Relaxed surfaces of PtS2 (Fd-3m)

Miller indices refer to the conventional cell with roughly a = 10.0 Å. A slab's termination, or an adsorbate's site, needn't be the most stable one. Unless it was free, the lattice is the bulk crystal's, which may come from another functional.

A (100) slab (12 Pt and 24 S atoms), relaxed in r2SCAN:
36
Lattice="7.0714 0 0 0 7.0714 0 0 0 26.9506" pbc="T T F"
S 0.226 0 7.334
S 3.31 0 7.334
S 0.163 3.536 7.329
S 3.373 3.536 7.329
Pt 1.768 1.731 7.377
Pt 1.768 5.34 7.377
S 1.768 1.948 9.641
S 1.768 5.123 9.641
Pt 0.008 3.536 9.745
Pt 3.527 3.536 9.745
S 5.304 1.934 9.841
S 5.304 5.138 9.841
S 3.704 3.536 12.138
S 6.904 3.536 12.138
Pt 5.304 1.767 12.227
Pt 5.304 5.305 12.227
S 3.7 0 12.332
S 6.907 0 12.332
S 5.304 1.604 14.618
S 5.304 5.468 14.618
Pt 3.537 0 14.724
Pt 7.071 0 14.724
S 1.768 1.6 14.813
S 1.768 5.472 14.813
S 0.166 0 17.109
S 3.37 0 17.109
Pt 1.768 1.776 17.206
Pt 1.768 5.295 17.206
S 0.18 3.536 17.31
S 3.356 3.536 17.31
S 1.768 1.93 19.622
S 5.304 1.993 19.616
Pt 3.573 3.536 19.574
Pt 7.035 3.536 19.574
S 1.768 5.141 19.622
S 5.304 5.078 19.616

A (111) slab (16 Pt and 32 S atoms), relaxed in r2SCAN:
48
Lattice="7.0714 0 0 0 12.2481 0 0 0 25.7676" pbc="T T F"
Pt 1.774 3.664 8.366
S 5.309 10.083 8.356
S 4.165 11.919 8.38
S 0.101 0.305 8.534
S 2.948 5.747 8.495
S 1.822 9.293 8.662
S 5.269 3.22 8.81
S 6.912 6.209 8.78
S 1.774 1.462 8.858
Pt 1.668 7.205 9.892
Pt 0.098 10.46 9.864
Pt 5.393 1.13 9.951
Pt 3.574 10.27 9.974
Pt 3.539 4.195 10.139
Pt 6.982 4.263 10.085
S 0.12 8.459 11.208
S 5.407 11.353 11.201
S 1.701 5.253 11.272
S 3.378 8.294 11.264
S 1.833 11.098 11.324
S 3.731 2.168 11.422
S 6.898 2.233 11.395
S 5.271 4.97 11.53
Pt 1.755 9.225 12.783
Pt 5.314 3.082 12.965
S 1.797 7.335 14.218
S 3.339 10.138 14.326
S 5.238 1.208 14.425
S 0.172 10.073 14.354
S 1.664 0.953 14.547
S 6.95 3.847 14.54
S 3.692 4.012 14.485
S 5.369 7.053 14.475
Pt 3.531 8.109 15.608
Pt 0.087 8.043 15.663
Pt 3.497 2.036 15.774
Pt 1.678 11.175 15.797
Pt 6.973 1.846 15.884
Pt 5.402 5.1 15.856
S 1.801 9.085 16.938
S 5.297 10.845 16.89
S 0.156 6.097 16.968
S 5.248 3.013 17.086
S 6.97 12.003 17.215
S 4.119 6.557 17.25
S 2.907 0.385 17.368
S 1.761 2.222 17.393
Pt 5.293 8.643 17.382

A (311) slab (16 Pt and 32 S atoms), relaxed in r2SCAN with the first 19 atoms held:
48
Lattice="7.0714 0 0 -3.5357 11.7266 0 0 0 26.2811" pbc="T T F"
Pt 0 3.198 10.983
Pt 3.536 3.198 10.983
Pt 1.768 9.062 10.983
S 1.768 4.699 11.564
S 5.304 4.601 11.772
S 0.163 10.612 11.841
S 3.373 10.612 11.841
Pt 5.304 0.533 12.491
S -0.163 2.181 13.141
S 3.698 2.181 13.141
S 1.768 8.192 13.21
S -1.768 8.094 13.418
Pt 5.304 3.731 13.998
Pt 0 9.595 13.998
Pt 3.536 9.595 13.998
S 1.768 11.096 14.579
S -1.768 10.997 14.787
S -0.163 5.281 14.856
S 3.698 5.281 14.856
S -1.772 7.334 7.18
S 1.765 7.109 7.355
S -1.817 11.63 7.401
Pt -0.032 8.566 8.04
Pt 3.559 8.565 8.04
Pt 2.264 1.958 8.233
S 3.205 4.043 8.749
S 1.764 9.981 8.75
S -1.761 10.055 8.735
S -0.078 4.414 8.951
Pt 1.72 5.845 9.452
S 0.187 7.543 10.117
S 3.367 7.513 10.103
S 1.748 1.739 10.365
S 5.306 1.703 10.397
Pt -1.785 6.918 15.551
S 1.827 2.777 16.241
S 5.338 2.809 16.192
S -0.203 8.594 16.165
S 3.692 8.601 16.209
Pt 0.033 4.204 16.942
Pt 3.54 4.089 17.022
Pt -1.748 10.257 16.972
S 3.472 0.064 17.489
S 5.305 5.636 17.625
Pt 2.107 1.729 18.199
S 1.821 5.164 18.236
S -2.924 11.621 18.381
S 0.832 3.538 19.119

A (210) slab (20 Pt and 40 S atoms), relaxed in r2SCAN:
60
Lattice="10.0005 0 0 -5.0003 11.1809 0 0 0 24.5914" pbc="T T F"
S 5.428 4.188 7.134
S 2.763 0.347 7.224
S 2.088 10.147 7.157
S -0.311 5.649 7.433
Pt -0.147 10.779 7.401
Pt 7.276 5.311 7.615
S 2.168 8.203 7.984
S 4.995 2.536 8.23
Pt 2.656 2.345 8.385
Pt -0.121 7.823 8.414
S 0.244 2.279 8.483
S -2.45 7.538 8.471
Pt 0.002 4.433 9.524
S 0.058 9.928 9.45
Pt 2.465 10 9.546
S 2.396 4.399 9.551
S 4.874 10.069 9.6
S 7.632 4.439 9.702
S 7.681 0.93 10.636
Pt 0.08 1.082 10.566
S 2.456 1.272 10.573
S -0.132 6.553 10.567
Pt -2.5 6.609 10.668
S 5.113 6.719 10.781
S 0.182 3.243 11.568
Pt 2.553 3.349 11.728
S -2.61 8.778 11.698
Pt 5.008 8.928 11.699
S 2.632 9.102 11.718
S 4.938 3.426 11.93
S 4.938 11.11 12.661
Pt 7.554 0.005 12.863
S 2.632 5.433 12.873
Pt 5.008 5.607 12.893
S 7.39 5.757 12.893
S 5.183 0.111 13.024
S 5.113 7.816 13.81
Pt -2.5 7.926 13.923
S 7.457 2.083 14.019
Pt 5.08 2.272 14.025
S 2.681 2.424 13.956
S -0.132 7.982 14.025
S -2.369 10.096 14.89
Pt 2.465 4.535 15.046
S 4.874 4.466 14.992
S 2.396 10.137 15.04
S 0.058 4.607 15.141
Pt 0.002 10.102 15.067
S 5.245 1.076 16.108
S -2.45 6.997 16.121
Pt 7.656 1.01 16.206
Pt -0.121 6.712 16.177
S -0.005 0.818 16.361
S 2.168 6.333 16.607
Pt -2.725 9.224 16.976
Pt -0.147 3.756 17.191
S -0.311 8.886 17.159
S 7.763 3.008 17.368
S 2.088 4.388 17.434
S -4.573 10.347 17.457
